Relaxed structures from a DFT study of PFO adsorbed on Ru(0001)

They can include metastable forms and reference structures, such as a clean host or a free molecule. Learned potentials proposed many of the starting structures, and made any amorphous part.

A slab (FOPRu64), relaxed in rev-vdW-DF2 with the first 32 atoms held:
67
Lattice="10.8425 0 0 -5.4212 9.3898 0 0 0 22.5" pbc="T T F"
Ru 0 1.565 6
Ru 2.711 1.565 6
Ru 5.421 1.565 6
Ru 8.132 1.565 6
Ru -1.355 3.912 6
Ru 1.355 3.912 6
Ru 4.066 3.912 6
Ru 6.777 3.912 6
Ru -2.711 6.26 6
Ru 0 6.26 6
Ru 2.711 6.26 6
Ru 5.421 6.26 6
Ru -4.066 8.607 6
Ru -1.355 8.607 6
Ru 1.355 8.607 6
Ru 4.066 8.607 6
Ru 1.355 0.783 8.138
Ru 4.066 0.783 8.138
Ru 6.777 0.783 8.138
Ru 9.487 0.783 8.138
Ru 0 3.13 8.138
Ru 2.711 3.13 8.138
Ru 5.421 3.13 8.138
Ru 8.132 3.13 8.138
Ru -1.355 5.477 8.138
Ru 1.355 5.477 8.138
Ru 4.066 5.477 8.138
Ru 6.777 5.477 8.138
Ru -2.711 7.825 8.138
Ru 0 7.825 8.138
Ru 2.711 7.825 8.138
Ru 5.421 7.825 8.138
Ru 0.004 1.563 10.277
Ru 2.718 1.563 10.275
Ru 5.428 1.564 10.275
Ru 8.141 1.562 10.274
Ru -1.348 3.896 10.274
Ru 1.365 3.905 10.273
Ru 4.073 3.909 10.267
Ru 6.78 3.908 10.272
Ru -2.7 6.253 10.257
Ru 0 6.252 10.255
Ru 2.716 6.258 10.268
Ru 5.429 6.258 10.267
Ru -4.061 8.601 10.255
Ru -1.348 8.599 10.268
Ru 1.362 8.605 10.257
Ru 4.074 8.604 10.272
Ru 1.335 0.794 12.327
Ru 6.808 0.796 12.327
Ru 9.489 0.774 12.333
Ru 0.01 3.128 12.332
Ru 2.701 3.15 12.329
Ru 8.13 3.127 12.331
Ru 5.437 3.152 12.329
Ru -1.352 5.441 12.327
Ru 1.359 5.48 12.331
Ru 4.067 5.481 12.331
Ru 6.778 5.48 12.333
Ru 2.709 7.818 12.332
Ru 5.428 7.819 12.332
Ru 4.069 0.834 12.362
Ru -2.762 7.793 12.39
Ru 0.059 7.794 12.389
P -1.35 8.301 14.133
O 4.072 0.441 14.464
F -1.345 7.576 15.552

A slab (FOPRu64), relaxed in rev-vdW-DF2 with the first 32 atoms held:
67
Lattice="10.8425 0 0 -5.4212 9.3898 0 0 0 22.5" pbc="T T F"
Ru 0 1.565 6
Ru 2.711 1.565 6
Ru 5.421 1.565 6
Ru 8.132 1.565 6
Ru -1.355 3.912 6
Ru 1.355 3.912 6
Ru 4.066 3.912 6
Ru 6.777 3.912 6
Ru -2.711 6.26 6
Ru 0 6.26 6
Ru 2.711 6.26 6
Ru 5.421 6.26 6
Ru -4.066 8.607 6
Ru -1.355 8.607 6
Ru 1.355 8.607 6
Ru 4.066 8.607 6
Ru 1.355 0.783 8.138
Ru 4.066 0.783 8.138
Ru 6.777 0.783 8.138
Ru 9.487 0.783 8.138
Ru 0 3.13 8.138
Ru 2.711 3.13 8.138
Ru 5.421 3.13 8.138
Ru 8.132 3.13 8.138
Ru -1.355 5.477 8.138
Ru 1.355 5.477 8.138
Ru 4.066 5.477 8.138
Ru 6.777 5.477 8.138
Ru -2.711 7.825 8.138
Ru 0 7.825 8.138
Ru 2.711 7.825 8.138
Ru 5.421 7.825 8.138
Ru 8.147 1.575 10.234
Ru -0.002 6.242 10.234
Ru 0.01 1.556 10.277
Ru 2.701 1.571 10.265
Ru 5.429 1.56 10.271
Ru -1.349 3.909 10.268
Ru 1.368 3.909 10.277
Ru 4.075 3.907 10.272
Ru 6.782 3.903 10.276
Ru -2.7 6.26 10.276
Ru 2.712 6.257 10.274
Ru 5.425 6.258 10.268
Ru -4.056 8.602 10.272
Ru -1.347 8.603 10.27
Ru 1.363 8.603 10.266
Ru 4.069 8.607 10.274
Ru 1.331 0.783 12.328
Ru 9.486 0.779 12.329
Ru 0.003 3.128 12.33
Ru 8.133 3.132 12.328
Ru 2.698 3.151 12.328
Ru 5.435 3.159 12.338
Ru -1.356 5.475 12.328
Ru 1.358 5.479 12.329
Ru 4.066 5.479 12.333
Ru 6.775 5.478 12.332
Ru -2.729 7.798 12.338
Ru 2.739 7.808 12.341
Ru 5.42 7.824 12.333
Ru 4.029 0.804 12.352
Ru 6.809 0.793 12.385
Ru 0.007 7.791 12.385
P 0.248 9.246 14.156
O 4.348 0.618 14.484
F 0.887 8.874 15.566
